Relaxed structures from a DFT study of B on Si's site in NiSi (Pnma)

They can include metastable forms and reference structures, such as a clean host or a free molecule. Learned potentials proposed many of the starting structures, and made any amorphous part.

A periodic cell (BNi48Si47), relaxed in PBEsol:
96
Lattice="0 0 -11.022 0 -10.0772 -5.511 -10.1986 0 -5.511" pbc="T T T"
Ni -10.163 -9.241 -21.021
Si -9.294 -9.241 -18.817
Si -9.283 -5.876 -18.815
Ni -7.694 -7.574 -18.258
Ni -5.149 -7.573 -17.571
Si -6.698 -9.278 -17.038
Si -6.739 -5.886 -17.013
Si -8.562 -7.56 -16.059
Si -3.466 -7.563 -16.06
Si -8.559 -4.201 -16.053
Si -8.559 -0.838 -16.053
Ni -5.048 -9.256 -15.509
Ni -10.157 -9.246 -15.501
Ni -10.163 -5.876 -15.51
Ni -5.054 -5.882 -15.495
Ni -10.144 -2.52 -15.499
Ni -7.596 -9.237 -14.819
Ni -2.512 -9.245 -14.823
Ni -7.593 -5.875 -14.811
Ni -2.513 -5.882 -14.808
Ni -7.595 -2.52 -14.81
Si -6.005 -7.56 -14.26
Si -0.917 -7.558 -14.264
Si -5.972 -4.163 -14.254
Si -5.972 -0.876 -14.254
B -4.159 -2.519 -13.414
Si -9.283 -9.24 -13.304
Si -4.185 -9.235 -13.295
Si -9.294 -5.875 -13.306
Si -4.194 -5.824 -13.269
Si -9.286 -2.52 -13.297
Ni -2.606 -7.545 -12.751
Ni -7.687 -4.199 -12.758
Ni -2.642 -4.113 -12.762
Ni -2.642 -0.926 -12.761
Ni -7.687 -0.841 -12.758
Ni -7.694 -7.542 -12.747
Ni -0.053 -7.552 -12.059
Ni -5.149 -7.544 -12.06
Ni -0.051 -4.199 -12.056
Ni -5.093 -3.996 -12.134
Ni -5.093 -1.044 -12.134
Si -6.739 -9.231 -11.502
Si -1.644 -9.23 -11.504
Si -6.698 -5.838 -11.527
Si -1.656 -5.844 -11.53
Si -6.774 -2.52 -11.484
Si -1.631 -2.52 -11.484
Si -3.466 -4.176 -10.556
Si -3.466 -0.864 -10.556
Si -8.562 -7.557 -10.548
Si -3.466 -7.554 -10.549
Si -8.564 -4.202 -10.55
Si -8.564 -0.838 -10.55
Ni -5.054 -9.235 -9.984
Ni -10.156 -5.871 -9.991
Ni -5.048 -5.861 -9.998
Ni -10.167 -2.52 -9.989
Ni -5.053 -2.52 -9.975
Ni -7.594 -9.241 -9.3
Ni -2.513 -9.235 -9.297
Ni -7.596 -5.88 -9.308
Ni -2.513 -5.872 -9.312
Ni -7.605 -2.52 -9.297
Ni -2.498 -2.52 -9.283
Si -0.917 -7.558 -8.753
Si -6.005 -7.557 -8.748
Si -6.012 -4.2 -8.739
Si -0.916 -4.2 -8.742
Si -6.012 -0.839 -8.739
Si -0.916 -0.84 -8.742
Si -4.194 -9.293 -7.758
Si -4.185 -5.881 -7.784
Si -9.293 -2.52 -7.79
Si -4.193 -2.52 -7.781
Ni -2.606 -7.571 -7.24
Ni -7.696 -4.196 -7.231
Ni -2.603 -4.198 -7.224
Ni -7.696 -0.843 -7.232
Ni -2.603 -0.841 -7.225
Ni -0.053 -7.564 -6.549
Ni -5.148 -4.205 -6.541
Ni -0.058 -4.197 -6.542
Ni -5.148 -0.834 -6.542
Ni -0.058 -0.842 -6.542
Si -1.656 -9.272 -6.019
Si -1.644 -5.886 -5.993
Si -6.723 -2.52 -5.98
Si -1.662 -2.519 -5.961
Si -3.47 -4.204 -5.019
Si -3.47 -0.835 -5.019
Ni -5.033 -2.52 -4.463
Ni -2.592 -2.519 -3.732
Si -0.941 -4.186 -3.231
Si -0.941 -0.853 -3.231
Ni -0.051 -0.84 -1.034
